Relaxed structures from a DFT study of an O vacancy holding one H in amorphous In-Ga oxide (In:Ga = 1:5)

They can include metastable forms and reference structures, such as a clean host or a free molecule. Learned potentials proposed many of the starting structures, and made any amorphous part.

A periodic cell (Ga60HIn12O107, charge -1), relaxed in r2SCAN:
180
Lattice="13.1346 0 0 0 13.1346 0 0 0 13.1346" pbc="T T T"
O 9.331 1.833 0.126
O 6.628 9.659 0.152
Ga 0.48 6.415 0.318
O 1.032 12.532 0.49
O 7.802 4.74 0.74
Ga 10.432 7.538 0.67
O 9.304 9.044 0.718
Ga 1.999 9.198 0.737
O 11.65 10.905 0.72
In 5.625 4.379 1.021
O 4.829 7.294 1.018
O 8.715 11.525 1.094
Ga 0.044 3.304 1.192
O 6.809 0.529 1.331
Ga 3.035 1.93 1.252
O 1.467 7.565 1.328
O 0.284 5.093 1.583
In 5.296 9.15 1.749
Ga 9.932 2.218 1.805
O 3.422 0.239 1.902
Ga 5.181 12.817 1.867
O 1.382 2.277 1.971
O 11.649 2.787 2.02
O 4.187 3.092 1.95
O 9.954 6.286 1.975
Ga 1.929 12.274 2.048
O 11.61 8.23 2.15
O 2.166 10.416 2.203
Ga 8.158 12.825 2.247
Ga 8.622 5.086 2.316
Ga 8.541 10.088 2.299
Ga 11.672 10.061 2.378
O 5.235 11.042 2.483
Ga 4.492 6.257 2.687
H 2.838 5.782 2.799
O 7.327 8.803 2.808
O 9.519 0.737 2.908
O 9.354 3.559 2.977
In 0.981 6.123 3.323
O 10.101 10.407 3.305
Ga 10.881 7.115 3.433
O 4.624 8.004 3.45
O 12.882 10.563 3.559
O 7.779 11.54 3.565
O 1.286 13.088 3.57
Ga 4.382 3.441 3.745
O 7.632 5.845 3.697
O 5.551 0.114 3.757
Ga 1.309 1.884 3.805
Ga 1.355 9.792 3.755
O 6.208 3.029 3.965
In 11.265 3.825 4.024
O 12.032 5.827 3.982
O 1.552 8.036 4.116
Ga 6.032 11.492 4.133
Ga 7.888 7.67 4.164
O 2.995 2.489 4.423
O 0.138 3.199 4.379
O 4.798 5.186 4.381
O 9.661 7.95 4.461
Ga 6.578 4.707 4.711
Ga 9.796 0.714 4.781
O 11.103 1.915 5.105
Ga 10.042 10.465 5.14
Ga 5.019 8.521 5.152
In 6.219 1.359 5.301
O 5.061 10.402 5.322
Ga 1.477 12.49 5.344
O 1.346 5.795 5.407
O 1.795 10.605 5.371
O 8.296 1.567 5.522
O 6.693 7.833 5.562
O 1.164 1.241 5.744
O 9.819 4.471 5.677
O 9.788 12.258 5.685
Ga 2.069 7.45 5.807
Ga 12.737 2.292 6.035
O 11.524 9.611 5.981
O 3.252 12.987 5.992
Ga 3.055 1.81 6.18
O 6.296 12.511 6.24
O 3.82 7.718 6.26
O 8.619 9.978 6.304
O 13.009 11.995 6.267
Ga 8.76 3.141 6.376
O 7.18 4.223 6.404
O 4.801 2.374 6.457
Ga 0.193 10.122 6.465
Ga 4.553 11.815 6.513
Ga 0.014 5.54 6.678
O 12.271 3.923 6.848
O 11.703 6.695 6.841
O 9.235 7.229 6.987
Ga 10.75 8.286 6.978
O 1.087 8.481 6.952
Ga 10.167 5.628 7.063
In 8.13 11.878 7.053
O 3.865 5.182 7.389
In 7.593 8.425 7.425
O 2.231 2.789 7.617
O 12.441 1.48 7.74
In 5.555 3.993 7.739
Ga 12.818 12.844 7.849
O 9.465 2.47 7.946
Ga 4.389 6.981 7.942
O 1.015 5.718 8.137
O 5.598 8.58 8.127
O 6.665 1.815 8.242
Ga 2.381 4.562 8.245
O 4.285 11.273 8.238
O 0.157 10.168 8.404
O 5.882 6.007 8.638
O 10.432 9.275 8.601
O 1.373 12.867 8.588
In 11.433 3.06 8.679
O 10.202 4.92 8.756
Ga 1.514 8.767 8.786
O 7.311 10.633 8.82
O 8.627 12.868 8.815
O 3.672 0.684 8.872
Ga 1.996 1.485 8.89
O 11.498 12.176 8.945
Ga 8.299 1.545 9.007
O 2.94 7.469 8.969
Ga 5.523 10.141 9.05
Ga 5.225 1.492 9.333
Ga 11.749 10.38 9.316
O 8.161 7.621 9.363
Ga 2.826 11.936 9.356
O 4.988 3.319 9.678
O 2.464 10.097 9.821
Ga 6.861 6.562 10.041
O 12.402 4.279 10.143
O 2.389 4.663 10.11
Ga 9.657 8.372 10.067
O 0.71 7.843 10.216
Ga 8.268 11.593 10.178
O 1.124 2.142 10.302
Ga 11.02 5.449 10.333
O 11.064 7.26 10.445
O 10.99 1.775 10.452
Ga 2.078 6.506 10.466
Ga 11.217 13.106 10.526
O 8.238 1.959 10.803
O 5.038 10.242 10.822
O 7.284 4.951 10.889
O 5.498 0.741 10.965
Ga 0.857 3.924 11.06
O 11.621 9.901 11.094
O 9.827 12.12 11.137
O 2.629 12.541 11.105
Ga 5.703 3.907 11.241
O 8.759 9.602 11.193
Ga 3.357 9.45 11.303
Ga 12.569 8.336 11.421
O 3.276 7.582 11.529
O 12.668 12.657 11.548
Ga 9.799 2.554 11.628
O 6.345 7.531 11.561
O 7.295 12.071 11.646
O 10.028 4.414 11.671
Ga 4.023 0.237 11.921
O 1.056 5.671 11.917
In 1.082 0.903 12.008
O 4.747 5.108 12.264
Ga 8.478 5.254 12.271
Ga 5.936 11.02 12.274
In 7.125 1.032 12.407
Ga 4.756 6.921 12.386
O 9.005 7.012 12.431
Ga 7.802 8.487 12.453
O 0.754 9.629 12.528
O 3.028 1.645 12.598
O 0.314 2.873 12.587
O 6.1 2.854 12.684
In 9.919 10.776 12.688
Ga 13.091 11.285 12.749
O 12.034 7.264 12.854
O 3.586 9.712 13.117
O 4.928 12.298 13.119

A periodic cell (Ga60HIn12O107, charge -1), relaxed in HSE06:
180
Lattice="13.1346 0 0 0 13.1346 0 0 0 13.1346" pbc="T T T"
O 9.344 1.841 0.131
O 6.628 9.654 0.143
Ga 0.48 6.413 0.315
O 1.023 12.548 0.502
O 7.796 4.746 0.742
Ga 10.429 7.536 0.668
O 9.312 9.046 0.713
Ga 1.993 9.207 0.724
O 11.633 10.911 0.726
In 5.615 4.389 1.02
O 4.792 7.325 1.014
O 8.733 11.517 1.095
Ga 0.057 3.305 1.2
O 6.804 0.501 1.313
Ga 3.034 1.921 1.262
O 1.458 7.574 1.313
O 0.31 5.093 1.582
Ga 9.947 2.215 1.805
In 5.345 9.133 1.769
O 3.426 0.23 1.904
O 4.179 3.094 1.945
Ga 5.179 12.793 1.859
O 1.388 2.279 1.984
O 11.66 2.787 2.018
O 9.945 6.286 1.969
Ga 1.924 12.28 2.053
O 11.593 8.231 2.151
O 2.148 10.424 2.193
Ga 8.16 12.818 2.232
Ga 8.621 5.082 2.312
Ga 8.553 10.085 2.299
Ga 11.657 10.058 2.38
O 5.233 11.024 2.482
Ga 4.502 6.257 2.679
H 2.838 5.788 2.8
O 7.349 8.79 2.797
O 9.5 0.743 2.907
O 9.375 3.566 2.963
In 0.984 6.144 3.312
O 10.095 10.389 3.327
Ga 10.876 7.101 3.423
O 4.665 7.992 3.457
O 12.875 10.555 3.548
O 7.77 11.53 3.541
O 1.293 13.092 3.578
Ga 4.371 3.444 3.735
O 7.625 5.829 3.696
Ga 1.349 9.798 3.746
O 5.558 0.102 3.751
Ga 1.311 1.885 3.817
O 6.191 3.023 3.965
In 11.269 3.819 4.02
O 12.033 5.814 3.951
O 1.567 8.046 4.105
Ga 6.033 11.486 4.126
Ga 7.891 7.652 4.156
O 2.997 2.489 4.431
O 0.126 3.181 4.385
O 4.789 5.176 4.377
O 9.658 7.911 4.463
Ga 6.562 4.695 4.705
Ga 9.776 0.728 4.78
O 11.094 1.914 5.095
Ga 5.029 8.521 5.16
Ga 10.042 10.482 5.159
In 6.213 1.354 5.284
O 5.065 10.405 5.32
Ga 1.478 12.496 5.35
O 1.332 5.817 5.39
O 1.778 10.613 5.359
O 8.282 1.586 5.518
O 6.71 7.849 5.557
O 9.818 4.464 5.686
O 9.757 12.271 5.68
O 1.165 1.245 5.752
Ga 2.072 7.459 5.798
Ga 12.725 2.283 6.033
O 11.522 9.621 5.988
O 3.254 12.986 5.998
Ga 3.062 1.808 6.185
O 6.303 12.511 6.234
O 3.825 7.709 6.254
O 8.628 9.988 6.329
O 13.02 12 6.285
Ga 8.745 3.151 6.384
O 7.162 4.222 6.401
O 4.813 2.358 6.459
Ga 0.196 10.129 6.468
Ga 4.561 11.82 6.511
Ga 0.015 5.532 6.666
O 12.275 3.916 6.848
O 11.708 6.692 6.82
O 1.101 8.493 6.945
O 9.249 7.231 7.001
Ga 10.762 8.283 6.977
Ga 10.176 5.63 7.055
In 8.121 11.88 7.064
O 3.872 5.175 7.402
In 7.604 8.418 7.416
O 2.253 2.78 7.632
O 12.419 1.478 7.735
In 5.55 3.987 7.74
Ga 4.39 6.98 7.942
Ga 12.827 12.853 7.862
O 9.449 2.487 7.954
O 1.015 5.705 8.119
O 5.614 8.588 8.113
Ga 2.382 4.56 8.245
O 4.297 11.281 8.235
O 6.663 1.813 8.27
O 0.158 10.158 8.402
O 5.879 6.013 8.642
O 10.453 9.261 8.601
O 1.384 12.878 8.588
In 11.426 3.06 8.673
O 10.22 4.922 8.744
Ga 1.515 8.763 8.783
O 7.31 10.66 8.829
O 8.633 12.876 8.809
O 3.684 0.684 8.893
Ga 2.016 1.486 8.91
Ga 8.299 1.548 9.014
O 2.934 7.462 8.958
Ga 5.533 10.145 9.04
O 11.524 12.175 8.967
Ga 11.756 10.375 9.315
Ga 5.227 1.5 9.357
O 8.159 7.635 9.36
Ga 2.83 11.936 9.353
O 5.004 3.329 9.682
O 2.477 10.095 9.802
Ga 6.865 6.571 10.037
O 12.39 4.261 10.149
O 2.373 4.668 10.106
Ga 9.666 8.372 10.063
O 0.716 7.852 10.225
Ga 8.262 11.617 10.18
O 1.138 2.139 10.315
Ga 11.015 5.44 10.331
O 10.971 1.767 10.447
Ga 2.078 6.508 10.467
O 11.054 7.247 10.458
Ga 11.212 13.103 10.537
O 8.236 1.944 10.815
O 5.048 10.232 10.811
O 7.285 4.965 10.891
O 5.479 0.761 10.994
Ga 0.85 3.924 11.061
O 11.612 9.889 11.084
O 9.824 12.108 11.137
O 2.622 12.542 11.097
Ga 5.709 3.923 11.245
O 8.767 9.591 11.197
Ga 3.367 9.444 11.281
Ga 12.572 8.344 11.431
O 3.298 7.577 11.501
Ga 9.794 2.55 11.63
O 6.351 7.526 11.563
O 7.279 12.082 11.64
O 12.654 12.673 11.575
O 10.011 4.409 11.661
Ga 4.008 0.222 11.93
O 1.053 5.673 11.912
In 1.075 0.908 12.015
O 4.757 5.12 12.268
Ga 8.474 5.255 12.276
Ga 5.933 11.013 12.267
In 7.106 1.044 12.407
Ga 4.76 6.931 12.389
O 8.998 7.008 12.447
Ga 7.807 8.486 12.446
O 0.721 9.643 12.543
O 3.016 1.621 12.616
O 0.326 2.876 12.595
O 6.11 2.874 12.687
In 9.918 10.769 12.684
Ga 13.08 11.302 12.774
O 12.036 7.267 12.859
O 3.557 9.721 13.081
O 4.918 12.279 13.115

A periodic cell (Ga60HIn12O107, charge +1), relaxed in r2SCAN:
180
Lattice="13.1346 0 0 0 13.1346 0 0 0 13.1346" pbc="T T T"
O 3.964 9.555 0.143
O 9.415 1.804 0.224
Ga 0.584 6.458 0.197
O 6.787 9.585 0.279
O 0.983 12.614 0.51
O 11.849 10.633 0.551
Ga 10.511 7.433 0.781
O 9.547 9.004 0.869
Ga 2.284 9.288 0.864
O 7.73 4.541 1.041
O 8.852 11.508 1.085
Ga 3.117 1.864 1.218
Ga 0.156 3.407 1.156
O 4.746 7.055 1.346
O 1.565 7.624 1.28
O 6.909 0.644 1.351
O 0.2 5.243 1.543
In 6.492 2.836 1.585
Ga 10.144 2.2 1.826
In 5.446 9.053 1.832
O 3.383 0.148 1.863
O 4.461 2.842 1.939
Ga 5.142 12.736 1.893
O 1.543 2.47 1.973
O 11.847 2.773 2.081
Ga 1.786 12.274 2.103
H 3.013 4.944 2.24
O 10.114 6.26 2.196
Ga 8.294 12.828 2.214
Ga 11.789 9.999 2.302
Ga 8.651 10.074 2.312
O 2.362 10.449 2.318
O 11.884 8.097 2.353
Ga 8.711 5.112 2.48
O 5.453 11.018 2.491
O 9.627 0.756 2.925
O 7.469 8.779 2.901
O 9.532 3.566 2.993
In 0.757 6.613 3.07
Ga 4.07 6.614 3.071
O 13.067 10.89 3.153
Ga 3.711 3.938 3.262
O 10.247 10.305 3.312
O 1.288 0.085 3.591
Ga 10.954 7.159 3.65
O 4.534 8.333 3.592
O 7.922 11.582 3.579
O 5.614 0.155 3.683
O 6.712 3.062 3.653
Ga 1.297 1.982 3.8
O 7.733 5.913 3.821
Ga 1.326 9.924 3.793
O 4.96 5.181 3.939
In 11.332 3.787 4.057
O 2.532 6.324 4.089
Ga 6.159 11.562 4.157
O 2.964 2.682 4.347
Ga 7.934 7.723 4.35
O 12.162 5.88 4.36
O 0.901 8.253 4.371
O 0.183 3.319 4.481
Ga 6.593 4.652 4.592
O 9.745 7.915 4.728
Ga 9.842 0.792 4.804
In 6.249 1.509 5.122
Ga 10.165 10.61 5.126
O 11.177 1.953 5.173
Ga 5.004 8.728 5.315
O 5.149 10.572 5.407
O 1.817 10.714 5.368
Ga 1.495 12.585 5.37
O 8.321 1.614 5.497
O 1.201 1.313 5.747
Ga 2.078 7.39 5.711
O 6.675 7.992 5.658
O 9.847 12.34 5.707
O 9.859 4.511 5.803
O 3.31 13.113 5.947
O 11.561 9.652 5.967
Ga 3.128 1.93 6.075
Ga 12.812 2.351 6.123
O 6.385 12.659 6.185
O 4.876 2.469 6.333
O 7.107 4.195 6.323
Ga 12.696 5.625 6.269
O 3.81 7.766 6.272
O 8.777 9.975 6.323
O 13.013 12.014 6.255
Ga 8.731 3.175 6.387
O 1.332 5.827 6.546
Ga 0.238 10.115 6.495
Ga 4.636 12.014 6.549
Ga 10.466 8.388 6.79
O 1.209 8.551 6.945
O 12.362 3.974 7.001
O 11.494 6.772 7.021
In 8.158 11.88 7
O 9.007 7.256 7.116
Ga 9.944 5.695 7.233
O 3.923 5.21 7.286
O 2.236 2.882 7.492
In 7.45 8.499 7.603
O 12.488 1.501 7.798
In 5.551 3.991 7.824
Ga 2.245 4.731 7.801
O 9.417 2.386 7.93
Ga 4.362 6.989 7.945
Ga 12.784 12.827 7.851
O 5.446 8.617 8.194
O 6.588 1.976 8.334
O 4.342 11.431 8.265
O 0.13 10.176 8.416
O 10.341 9.237 8.604
O 1.344 12.91 8.571
In 11.331 3.012 8.685
O 5.809 5.996 8.738
O 3.592 0.781 8.841
Ga 1.924 1.579 8.774
O 9.94 4.821 8.829
Ga 1.523 8.794 8.771
O 7.272 10.501 8.83
O 8.468 12.836 8.808
O 2.85 7.365 8.931
O 11.435 12.15 8.91
Ga 8.217 1.528 9.011
Ga 5.397 10.174 9.13
Ga 11.693 10.338 9.274
Ga 2.796 11.983 9.325
Ga 5.121 1.564 9.392
O 7.964 7.555 9.521
O 1.82 4.874 9.584
O 2.535 10.085 9.729
O 4.877 3.347 9.824
Ga 9.52 8.321 9.998
Ga 8.229 11.533 10.145
O 12.198 4.277 10.17
Ga 6.676 6.479 10.239
O 0.654 7.784 10.165
O 1.132 2.194 10.265
Ga 10.715 5.293 10.423
O 10.982 1.711 10.49
Ga 2.114 6.525 10.475
O 10.824 7.111 10.495
Ga 11.205 13.033 10.528
O 8.261 1.761 10.842
O 5.448 0.554 10.861
Ga 0.73 3.938 10.928
O 4.924 10.222 10.903
O 11.709 9.794 11.048
O 7.116 4.886 11.122
O 9.825 11.966 11.081
O 2.6 12.469 11.115
Ga 12.317 8.062 11.167
O 8.793 9.406 11.327
Ga 3.161 9.521 11.426
Ga 5.478 3.894 11.485
O 12.712 12.608 11.487
O 3.189 7.626 11.638
Ga 9.772 2.433 11.686
O 7.262 11.847 11.652
O 9.843 4.31 11.799
O 6.234 7.415 11.814
Ga 4.005 0.139 11.916
O 1.162 5.591 11.875
In 1.07 0.942 11.972
O 4.343 5.108 12.142
In 7.045 0.747 12.258
Ga 5.875 10.819 12.376
Ga 8.291 5.102 12.508
Ga 7.786 8.317 12.521
O 1.409 9.892 12.46
O 3.06 1.597 12.562
O 0.306 2.919 12.553
Ga 4.577 6.814 12.635
O 6.154 2.634 12.674
In 10.025 10.63 12.655
Ga 0.146 11.257 12.667
O 8.917 6.827 12.797
O 12.086 7.293 12.857
O 5.075 12.333 13.13

A periodic cell (Ga60HIn12O107, charge +1), relaxed in HSE06:
180
Lattice="13.1346 0 0 0 13.1346 0 0 0 13.1346" pbc="T T T"
O 9.439 1.807 0.216
Ga 0.57 6.446 0.197
O 3.93 9.54 0.157
O 6.769 9.582 0.264
O 0.996 12.631 0.518
O 11.84 10.656 0.567
Ga 10.512 7.439 0.795
O 9.56 9.012 0.878
Ga 2.25 9.283 0.863
O 7.744 4.527 1.039
O 8.849 11.502 1.077
Ga 3.124 1.882 1.215
Ga 0.163 3.399 1.158
O 6.906 0.645 1.336
O 4.739 7.063 1.346
O 1.537 7.619 1.275
O 0.216 5.234 1.546
In 6.485 2.845 1.58
Ga 10.153 2.193 1.82
In 5.434 9.059 1.82
O 3.411 0.168 1.855
O 4.461 2.862 1.933
Ga 5.16 12.737 1.88
O 1.548 2.462 1.976
O 11.852 2.768 2.071
Ga 1.831 12.301 2.093
H 2.981 4.935 2.25
O 10.114 6.252 2.194
Ga 8.291 12.824 2.197
O 11.858 8.101 2.348
Ga 11.744 10.001 2.312
Ga 8.635 10.073 2.308
O 2.27 10.456 2.306
Ga 8.717 5.105 2.477
O 5.415 11.016 2.49
O 9.612 0.756 2.916
O 7.46 8.772 2.884
O 9.553 3.567 2.982
In 0.778 6.601 3.067
Ga 4.091 6.621 3.078
Ga 3.704 3.939 3.266
O 10.205 10.291 3.329
O 12.965 10.864 3.252
O 7.888 11.581 3.546
O 1.306 0.074 3.589
O 6.714 3.056 3.642
Ga 10.955 7.148 3.648
O 4.566 8.332 3.593
O 5.62 0.154 3.678
Ga 1.303 1.972 3.803
O 7.728 5.904 3.809
Ga 1.263 9.928 3.799
O 4.962 5.174 3.929
In 11.339 3.772 4.046
O 2.548 6.339 4.081
Ga 6.137 11.557 4.144
O 2.963 2.679 4.349
O 12.17 5.866 4.346
Ga 7.935 7.718 4.328
O 0.907 8.236 4.364
O 0.175 3.297 4.473
Ga 6.593 4.644 4.581
O 9.74 7.891 4.722
Ga 9.831 0.792 4.793
In 6.251 1.504 5.111
Ga 10.157 10.598 5.141
O 11.169 1.947 5.158
Ga 5.018 8.729 5.318
O 5.15 10.576 5.408
O 1.8 10.711 5.359
Ga 1.495 12.579 5.371
O 8.316 1.621 5.49
O 6.695 8.009 5.65
O 1.199 1.308 5.74
Ga 2.084 7.396 5.711
O 9.821 12.336 5.686
O 9.852 4.508 5.801
O 11.555 9.653 5.988
O 3.306 13.108 5.958
Ga 3.134 1.924 6.073
Ga 12.801 2.334 6.112
O 6.379 12.664 6.192
O 4.885 2.458 6.323
O 7.097 4.193 6.314
Ga 12.705 5.607 6.25
O 3.822 7.763 6.269
O 8.763 9.996 6.348
O 13.03 12.015 6.285
Ga 8.723 3.178 6.384
O 1.337 5.825 6.539
Ga 0.241 10.12 6.507
Ga 4.638 12.013 6.557
Ga 10.503 8.378 6.826
O 1.225 8.561 6.946
O 12.362 3.962 6.982
O 11.509 6.756 7.003
In 8.15 11.897 6.99
O 9.035 7.271 7.137
Ga 9.952 5.696 7.217
O 3.926 5.208 7.3
O 2.249 2.874 7.494
In 7.471 8.516 7.588
O 12.467 1.498 7.786
In 5.551 3.993 7.818
Ga 2.248 4.727 7.797
O 9.409 2.403 7.93
Ga 4.369 6.992 7.947
Ga 12.8 12.836 7.87
O 5.47 8.621 8.184
O 4.342 11.422 8.269
O 6.589 1.993 8.35
O 0.132 10.161 8.423
O 10.362 9.23 8.62
O 1.359 12.924 8.584
In 11.33 3.01 8.67
O 5.807 5.995 8.739
O 3.615 0.783 8.848
Ga 1.957 1.583 8.79
O 9.963 4.823 8.811
Ga 1.529 8.794 8.775
O 7.273 10.516 8.848
O 8.471 12.849 8.79
O 2.858 7.371 8.935
O 11.469 12.148 8.937
Ga 8.22 1.537 9.008
Ga 5.406 10.17 9.132
Ga 11.705 10.336 9.291
Ga 2.8 11.977 9.333
Ga 5.13 1.578 9.406
O 7.962 7.572 9.514
O 1.812 4.882 9.575
O 2.536 10.084 9.742
O 4.891 3.36 9.825
Ga 9.522 8.319 10.005
Ga 8.231 11.562 10.134
O 12.193 4.253 10.167
Ga 6.683 6.487 10.229
O 0.651 7.785 10.165
O 1.156 2.197 10.274
Ga 10.719 5.283 10.411
O 10.971 1.704 10.481
Ga 2.105 6.529 10.469
O 10.82 7.099 10.495
Ga 11.208 13.032 10.545
O 8.267 1.756 10.84
O 5.444 0.579 10.881
Ga 0.729 3.938 10.923
O 4.929 10.217 10.907
O 7.117 4.905 11.128
O 11.704 9.777 11.054
O 9.833 11.944 11.072
O 2.606 12.48 11.112
Ga 12.311 8.05 11.167
O 8.801 9.386 11.345
Ga 3.162 9.516 11.438
Ga 5.487 3.908 11.486
O 12.708 12.627 11.52
O 3.188 7.62 11.634
O 7.267 11.877 11.639
Ga 9.777 2.436 11.68
O 9.832 4.312 11.78
O 6.228 7.412 11.805
Ga 4.005 0.139 11.923
O 1.15 5.593 11.867
In 1.075 0.95 11.975
O 4.355 5.102 12.171
In 7.044 0.769 12.251
Ga 5.898 10.834 12.355
Ga 8.295 5.108 12.511
Ga 7.773 8.309 12.516
O 1.395 9.908 12.464
O 3.059 1.59 12.569
O 0.319 2.918 12.555
Ga 4.573 6.813 12.636
O 6.17 2.649 12.675
In 10.025 10.622 12.657
Ga 0.144 11.276 12.696
O 8.902 6.83 12.819
O 12.077 7.282 12.855
O 5.071 12.318 13.124

A periodic cell (Ga60HIn12O107, charge +1), relaxed in r2SCAN:
180
Lattice="13.1346 0 0 0 13.1346 0 0 0 13.1346" pbc="T T T"
H 2.379 7.499 0.099
O 9.485 1.895 0.199
O 4.002 9.619 0.163
O 6.717 9.661 0.193
Ga 0.401 6.417 0.333
O 1.28 12.666 0.505
Ga 10.489 7.541 0.76
O 9.546 9.106 0.818
O 7.799 4.532 0.932
O 1.766 7.693 0.877
Ga 2.34 9.546 0.895
O 12.038 10.793 0.885
O 5.083 6.939 1.146
O 6.913 0.723 1.195
Ga 0.139 3.39 1.232
O 8.707 11.599 1.233
Ga 3.275 2.06 1.269
In 6.531 2.873 1.471
O 0.317 5.222 1.704
In 5.502 9.059 1.789
Ga 10.164 2.11 1.868
Ga 5.362 12.734 1.883
O 1.628 2.517 1.963
O 4.492 3.194 1.967
O 10.19 6.197 1.993
O 3.66 0.363 2.075
Ga 2.093 12.472 2.101
O 11.884 2.675 2.166
O 11.919 8.14 2.301
Ga 8.721 10.057 2.322
Ga 8.838 5.028 2.369
O 2.331 10.616 2.368
Ga 8.097 12.856 2.501
Ga 12.046 9.993 2.617
O 5.533 11.022 2.581
O 7.506 8.687 2.715
Ga 4.282 6.343 2.759
O 9.576 0.706 3.023
O 9.525 3.481 2.998
In 1.768 6.013 3.15
O 10.371 10.338 3.251
O 4.622 8.075 3.418
O 1.13 0.128 3.463
Ga 11.11 6.958 3.469
O 6.415 0.059 3.559
O 6.504 3.073 3.636
O 7.789 5.826 3.662
Ga 1.423 1.975 3.751
O 8.134 11.205 3.806
Ga 4.586 3.325 3.9
O 0.07 10.613 3.902
Ga 1.762 9.911 4.044
O 4.998 5.172 4.123
Ga 7.886 7.627 4.16
O 1.775 8.134 4.16
In 11.319 3.606 4.257
O 11.929 5.618 4.335
Ga 6.345 11.399 4.343
O 3.076 2.456 4.411
O 9.728 7.785 4.413
O 0.293 3.129 4.551
Ga 6.76 4.661 4.628
Ga 9.825 0.783 4.934
Ga 9.837 10.698 4.964
O 1.319 5.775 5.114
Ga 1.03 12.479 5.148
Ga 4.938 8.475 5.171
O 11.245 1.809 5.302
O 5.038 10.324 5.287
O 2.381 11.192 5.288
O 8.273 1.652 5.513
O 6.641 7.812 5.511
O 4.262 0.153 5.721
In 6.275 1.032 5.709
O 9.804 4.4 5.802
O 11.3 9.636 5.837
O 9.835 12.308 5.836
O 1.443 1.01 5.923
Ga 1.916 7.38 5.94
O 4.971 2.753 6.03
Ga 12.842 5.705 6.129
O 6.696 12.145 6.083
Ga 3.309 1.712 6.2
O 3.727 7.66 6.249
Ga 10.217 8.211 6.206
Ga 4.009 11.561 6.233
Ga 0.169 2.54 6.316
O 8.736 9.735 6.277
O 7.169 4.309 6.398
O 12.952 11.848 6.414
Ga 8.685 3.143 6.485
O 11.461 6.849 6.733
Ga 12.865 9.98 6.675
O 1.274 8.955 6.836
O 12.33 4.071 6.903
O 8.94 7.127 6.984
Ga 10.053 5.664 7.118
In 8.286 11.609 7.245
O 1.781 3.099 7.358
O 3.721 5.287 7.428
O 1.013 6.351 7.44
In 7.355 8.358 7.49
In 5.449 4.203 7.639
O 12.688 1.608 7.883
Ga 12.849 12.925 7.891
O 6.66 1.363 8.017
O 9.401 2.376 8.013
Ga 2.02 4.881 7.957
Ga 4.273 7.078 7.983
O 5.371 8.696 8.074
O 4.064 11.404 8.135
O 3.587 1.407 8.17
O 12.783 9.721 8.524
In 11.343 3.089 8.632
O 5.845 6.143 8.589
O 1.435 12.958 8.554
Ga 1.811 1.716 8.695
O 10.041 4.886 8.767
Ga 1.339 8.672 8.769
O 7.182 10.511 8.836
O 8.767 12.676 8.947
Ga 8.264 1.307 8.978
Ga 5.342 10.28 8.99
Ga 5.169 1.506 9.097
O 2.874 7.516 9.096
O 9.838 10.029 9.092
O 11.677 12.301 9.133
Ga 2.617 11.797 9.346
O 8.013 7.607 9.417
O 5.338 3.301 9.548
Ga 11.546 10.518 9.571
O 1.973 4.846 9.801
O 2.216 10.053 9.797
Ga 9.447 8.482 10.026
O 12.272 4.375 10.131
Ga 6.73 6.524 10.124
Ga 8.456 11.268 10.227
O 1.236 2.248 10.315
Ga 10.795 5.426 10.343
O 0.654 7.733 10.29
O 10.83 7.293 10.374
O 11.008 1.841 10.498
Ga 2.133 6.521 10.605
Ga 11.24 0.054 10.706
O 5.35 0.615 10.669
O 8.246 1.814 10.771
O 4.773 10.293 10.787
Ga 0.736 3.987 11.016
O 7.208 4.971 11.035
O 2.634 12.647 10.98
Ga 12.308 8.148 11.21
Ga 5.627 3.893 11.282
O 11.805 9.917 11.322
O 9.919 12.082 11.325
Ga 3.108 9.511 11.401
O 8.766 9.549 11.399
O 7.211 11.868 11.489
O 6.281 7.529 11.641
Ga 9.748 2.543 11.653
O 9.896 4.429 11.715
O 4.44 5.175 11.732
O 12.716 12.764 11.722
O 3.186 7.63 11.785
Ga 4.033 0.225 11.873
In 1.148 1.036 12.03
O 1.147 5.611 12.033
In 7.035 0.738 12.125
Ga 5.83 10.862 12.243
Ga 8.361 5.208 12.441
Ga 4.762 6.776 12.48
Ga 7.777 8.423 12.514
O 1.464 10.037 12.485
O 3.141 1.646 12.645
O 6.108 2.646 12.554
O 0.297 2.951 12.606
O 8.909 6.946 12.735
O 12.017 7.27 12.836
Ga 0.192 11.369 12.802
In 10.148 10.839 12.932
O 5.05 12.358 13.083
